Relaxed structures: P-3m1 Er2O2Se(0001) on Ibam Ba2ZnAs2(110)

8 cells of Er2O2Se(0001) on 2 of Ba2ZnAs2(110), with [1-100] along [001]; the film is strained by +0.3% and +0.2% in the plane and −0.1% along its normal. The learned potential PET-MAD placed the film on the substrate, for up to three pairs of terminations. DFT then relaxed up to 6 Å on each side of the interface, with the rest of the substrate held and the rest of the film rigid, and the same atoms of each slab alone.

The interface (32 As, 32 Ba, 48 Er, 48 O, 24 Se and 16 Zn atoms), relaxed in r2SCAN+rVV10:
200
Lattice="6.543 0 0 0 15.0958 0 0 0 57.6" pbc="T T F"
Ba 6.538 1.226 6.639
Ba 3.267 8.774 6.639
As 3.27 1.229 7.309
As 6.541 8.777 7.309
Ba 3.269 4.401 8.179
Ba 6.541 11.948 8.179
As 6.539 3.68 8.614
As 3.268 11.228 8.614
Zn 1.689 1.819 9.23
Zn 4.849 1.82 9.234
Zn 1.578 9.368 9.234
Zn 4.96 9.367 9.23
As 3.271 7.455 9.694
As 6.542 15.003 9.694
Ba 6.54 6.683 10.065
Ba 3.269 14.231 10.065
As 3.269 2.52 11.081
As 6.541 10.068 11.081
Ba 0 2.568 11.88
Ba 3.272 10.116 11.88
Ba 3.272 5.565 12.568
Ba 0 13.113 12.568
As 0 5.617 13.394
As 3.272 13.165 13.394
Ba 3.272 1.344 14.271
Ba 0 8.892 14.271
As 0 0.643 14.712
As 3.272 8.191 14.712
Zn 1.636 6.272 15.286
Zn 4.907 6.272 15.286
Zn 1.636 13.82 15.286
Zn 4.907 13.82 15.286
As 3.272 4.354 15.86
As 0 11.902 15.86
Ba 0 3.653 16.301
Ba 3.272 11.201 16.301
As 0 6.928 17.178
As 3.272 14.476 17.178
Ba 3.272 6.98 18.005
Ba 0 14.528 18.005
Ba 3.272 2.429 18.692
Ba 0 9.977 18.692
As 0 2.481 19.519
As 3.272 10.029 19.519
Ba 0 5.755 20.396
Ba 3.272 13.303 20.396
As 3.272 5.054 20.837
As 0 12.602 20.837
Zn 1.636 3.136 21.411
Zn 4.907 3.136 21.411
Zn 1.636 10.684 21.411
Zn 4.907 10.684 21.411
As 3.272 1.218 21.985
As 0 8.766 21.985
Ba 0 0.517 22.425
Ba 3.272 8.065 22.425
As 0 3.791 23.302
As 3.272 11.339 23.302
Ba 3.272 3.844 24.129
Ba 0 11.392 24.129
Ba 0 6.84 24.817
Ba 3.272 14.388 24.817
As 3.322 6.897 25.628
As 6.505 14.386 25.626
Ba 3.271 10.283 26.645
Ba 0.012 2.566 26.69
As 3.257 1.878 26.948
As 0.045 9.53 26.96
Zn 1.723 7.559 27.44
Zn 4.934 7.603 27.453
Zn 1.499 14.824 27.543
Zn 4.924 14.932 27.516
As 0.055 5.685 28.055
As 3.232 13.151 28.264
Ba 3.35 4.998 28.505
Ba 6.338 12.377 29.058
As 3.345 8.231 29.388
As 6.502 0.496 29.47
Ba 0.093 8.264 29.949
Ba 3.228 0.801 29.956
O 5.31 12.655 32.045
O 1.888 10.798 32.113
O 1.964 3.245 32.231
O 1.78 6.988 32.243
O 5.365 8.905 32.23
O 2.074 14.628 32.205
O 5.032 1.444 32.259
O 5.145 5.124 32.26
Er 3.081 8.869 32.372
Er 6.346 14.654 32.44
Er 6.261 3.252 32.694
Er 3.079 12.675 32.675
Er 2.976 5.154 32.828
Er 6.353 10.819 32.928
Er 6.261 6.956 33.022
Er 3.004 1.417 33.118
Se 0.745 1.361 34.734
Se 4.037 7.061 34.734
Se 4.077 10.791 34.675
Se 0.87 12.743 34.694
Se 4.16 14.523 34.732
Se 4.131 3.313 34.802
Se 0.829 5.079 34.775
Se 0.877 8.912 34.773
Er 5.191 1.359 36.706
Er 1.921 3.249 36.712
Er 5.191 5.151 36.714
Er 1.921 7.037 36.706
Er 5.198 8.923 36.685
Er 1.925 10.804 36.685
Er 5.199 12.684 36.684
Er 1.928 14.568 36.689
O 3.015 1.367 37.251
O 6.286 3.254 37.251
O 3.015 5.141 37.251
O 6.286 7.028 37.251
O 3.015 8.915 37.251
O 6.286 10.802 37.251
O 3.015 12.689 37.251
O 6.286 14.576 37.251
O 5.193 1.369 38.935
O 1.921 3.256 38.935
O 5.193 5.143 38.935
O 1.921 7.03 38.935
O 5.193 8.917 38.935
O 1.921 10.804 38.935
O 5.193 12.691 38.935
O 1.921 14.578 38.935
Er 3.013 1.369 39.489
Er 6.284 3.256 39.489
Er 3.013 5.143 39.489
Er 6.284 7.03 39.489
Er 3.013 8.916 39.489
Er 6.284 10.803 39.489
Er 3.013 12.691 39.489
Er 6.284 14.578 39.489
Se 0.832 1.367 41.446
Se 4.104 3.254 41.446
Se 0.832 5.141 41.446
Se 4.104 7.028 41.446
Se 0.832 8.915 41.446
Se 4.104 10.802 41.446
Se 0.832 12.689 41.446
Se 4.104 14.576 41.446
Er 5.195 1.367 43.403
Er 1.923 3.254 43.403
Er 5.195 5.141 43.403
Er 1.923 7.028 43.403
Er 5.195 8.915 43.403
Er 1.923 10.802 43.403
Er 5.195 12.689 43.403
Er 1.923 14.576 43.403
O 3.015 1.367 43.958
O 6.286 3.254 43.958
O 3.015 5.141 43.958
O 6.286 7.028 43.958
O 3.015 8.915 43.958
O 6.286 10.802 43.958
O 3.015 12.689 43.958
O 6.286 14.576 43.958
O 5.193 1.369 45.642
O 1.921 3.256 45.642
O 5.193 5.143 45.642
O 1.921 7.03 45.642
O 5.193 8.917 45.642
O 1.921 10.804 45.642
O 5.193 12.691 45.642
O 1.921 14.578 45.642
Er 3.009 1.367 46.23
Er 6.281 3.254 46.23
Er 3.009 5.141 46.23
Er 6.281 7.028 46.23
Er 3.009 8.915 46.23
Er 6.281 10.802 46.23
Er 3.009 12.689 46.23
Er 6.281 14.576 46.23
Se 0.832 1.368 48.232
Se 4.103 3.255 48.232
Se 0.832 5.142 48.232
Se 4.103 7.029 48.232
Se 0.832 8.916 48.232
Se 4.103 10.803 48.232
Se 0.832 12.69 48.232
Se 4.103 14.577 48.232
Er 5.193 1.365 50.233
Er 1.922 3.252 50.233
Er 5.193 5.139 50.233
Er 1.922 7.026 50.233
Er 5.193 8.913 50.233
Er 1.922 10.8 50.233
Er 5.193 12.687 50.233
Er 1.922 14.574 50.233
O 3.014 1.366 50.815
O 6.285 3.253 50.815
O 3.014 5.14 50.815
O 6.285 7.027 50.815
O 3.014 8.914 50.815
O 6.285 10.801 50.815
O 3.014 12.688 50.815
O 6.285 14.575 50.815

The strained slab of P-3m1 Er2O2Se(0001) alone (48 Er, 48 O and 24 Se atoms), relaxed in r2SCAN+rVV10:
120
Lattice="6.543 0 0 0 15.0958 0 0 0 32" pbc="T T F"
O 5.206 1.353 6.776
O 1.935 3.24 6.776
O 5.206 5.127 6.776
O 1.935 7.014 6.776
O 5.206 8.901 6.776
O 1.935 10.788 6.776
O 5.206 12.675 6.776
O 1.935 14.562 6.776
Er 3.026 1.353 7.341
Er 6.297 3.24 7.341
Er 3.025 5.127 7.341
Er 6.297 7.014 7.341
Er 3.025 8.901 7.341
Er 6.297 10.788 7.341
Er 3.025 12.675 7.341
Er 6.297 14.562 7.341
Se 0.845 1.353 9.294
Se 4.116 3.24 9.295
Se 0.845 5.127 9.295
Se 4.116 7.013 9.295
Se 0.845 8.9 9.294
Se 4.116 10.787 9.295
Se 0.845 12.674 9.295
Se 4.116 14.561 9.295
Er 5.207 1.353 11.253
Er 1.935 3.24 11.253
Er 5.207 5.127 11.253
Er 1.935 7.013 11.253
Er 5.207 8.9 11.253
Er 1.935 10.787 11.253
Er 5.207 12.674 11.253
Er 1.935 14.561 11.253
O 3.027 1.352 11.807
O 6.298 3.239 11.807
O 3.027 5.126 11.807
O 6.298 7.013 11.807
O 3.027 8.9 11.807
O 6.298 10.787 11.807
O 3.027 12.674 11.807
O 6.298 14.561 11.807
O 5.205 1.354 13.491
O 1.933 3.241 13.491
O 5.205 5.128 13.491
O 1.933 7.015 13.491
O 5.205 8.902 13.491
O 1.933 10.789 13.491
O 5.205 12.676 13.491
O 1.933 14.563 13.491
Er 3.025 1.353 14.046
Er 6.296 3.24 14.046
Er 3.025 5.127 14.046
Er 6.296 7.014 14.046
Er 3.025 8.901 14.046
Er 6.296 10.788 14.046
Er 3.025 12.675 14.046
Er 6.296 14.562 14.046
Se 0.844 1.352 16.002
Se 4.116 3.239 16.002
Se 0.844 5.126 16.002
Se 4.116 7.013 16.002
Se 0.844 8.9 16.002
Se 4.116 10.787 16.002
Se 0.844 12.674 16.002
Se 4.116 14.561 16.002
Er 5.207 1.352 17.959
Er 1.935 3.239 17.959
Er 5.207 5.126 17.959
Er 1.935 7.013 17.959
Er 5.207 8.9 17.959
Er 1.935 10.787 17.959
Er 5.207 12.674 17.959
Er 1.935 14.561 17.959
O 3.027 1.352 18.514
O 6.298 3.239 18.514
O 3.027 5.126 18.514
O 6.298 7.013 18.514
O 3.027 8.9 18.514
O 6.298 10.787 18.514
O 3.027 12.674 18.514
O 6.298 14.561 18.514
O 5.205 1.354 20.198
O 1.933 3.241 20.198
O 5.205 5.128 20.198
O 1.933 7.015 20.198
O 5.205 8.902 20.198
O 1.933 10.789 20.198
O 5.205 12.676 20.198
O 1.933 14.563 20.198
Er 3.021 1.352 20.786
Er 6.293 3.239 20.786
Er 3.021 5.126 20.786
Er 6.293 7.013 20.786
Er 3.021 8.9 20.786
Er 6.293 10.787 20.786
Er 3.021 12.674 20.786
Er 6.293 14.561 20.786
Se 0.844 1.353 22.788
Se 4.115 3.24 22.788
Se 0.844 5.127 22.788
Se 4.115 7.014 22.788
Se 0.844 8.901 22.788
Se 4.115 10.788 22.788
Se 0.844 12.675 22.788
Se 4.115 14.562 22.788
Er 5.205 1.35 24.79
Er 1.934 3.237 24.79
Er 5.205 5.124 24.79
Er 1.934 7.011 24.79
Er 5.205 8.898 24.79
Er 1.934 10.785 24.79
Er 5.205 12.672 24.79
Er 1.934 14.559 24.79
O 3.026 1.351 25.372
O 6.297 3.238 25.372
O 3.026 5.125 25.372
O 6.297 7.012 25.372
O 3.026 8.899 25.372
O 6.297 10.786 25.372
O 3.026 12.673 25.372
O 6.297 14.56 25.372
